Relaxed crystal structures

CaMnO2 (R-3m), relaxed in r2SCAN:
{"group": "R-3m", "cell": {"a": 3.268, "c": 15.784}, "sites": [["Ca", "3a", 0, 0, 0], ["Mn", "3b", 0, 0, 0.5], ["O", "6c", 0, 0, 0.2453]]}

CaMgO2 (R-3m), relaxed in r2SCAN:
{"group": "R-3m", "cell": {"a": 3.187, "c": 15.669}, "sites": [["Ca", "3a", 0, 0, 0], ["Mg", "3b", 0, 0, 0.5], ["O", "6c", 0, 0, 0.2419]]}

MgFeGaO4 (Imma), relaxed in r2SCAN:
{"group": "Imma", "cell": {"a": 5.94, "b": 5.926, "c": 8.413}, "sites": [["Mg", "4e", 0, 0.25, 0.6259], ["Fe", "4c", 0.25, 0.25, 0.25], ["Ga", "4a", 0, 0, 0], ["O", "8h", 0, 0.0187, 0.2368], ["O", "8i", 0.2261, 0.25, 0.0087]]}

MgFeGaO4 (P4122), relaxed in r2SCAN:
{"group": "P4_122", "cell": {"a": 5.893, "c": 8.326}, "sites": [["Mg", "4a", 0, 0.2463, 0], ["Fe", "4b", 0.5, 0.2422, 0], ["Ga", "4c", 0.251, 0.251, 0.375], ["O", "8d", 0.9903, 0.2549, 0.248], ["O", "8d", 0.5101, 0.2544, 0.2431]]}

NiSb2O4 (P42/mbc), relaxed in r2SCAN:
{"group": "P4_2/mbc", "cell": {"a": 8.408, "c": 5.943}, "sites": [["Ni", "4d", 0, 0.5, 0.25], ["Sb", "8h", 0.1644, 0.1718, 0], ["O", "8g", 0.1761, 0.6761, 0.25], ["O", "8h", 0.1367, 0.4016, 0]]}
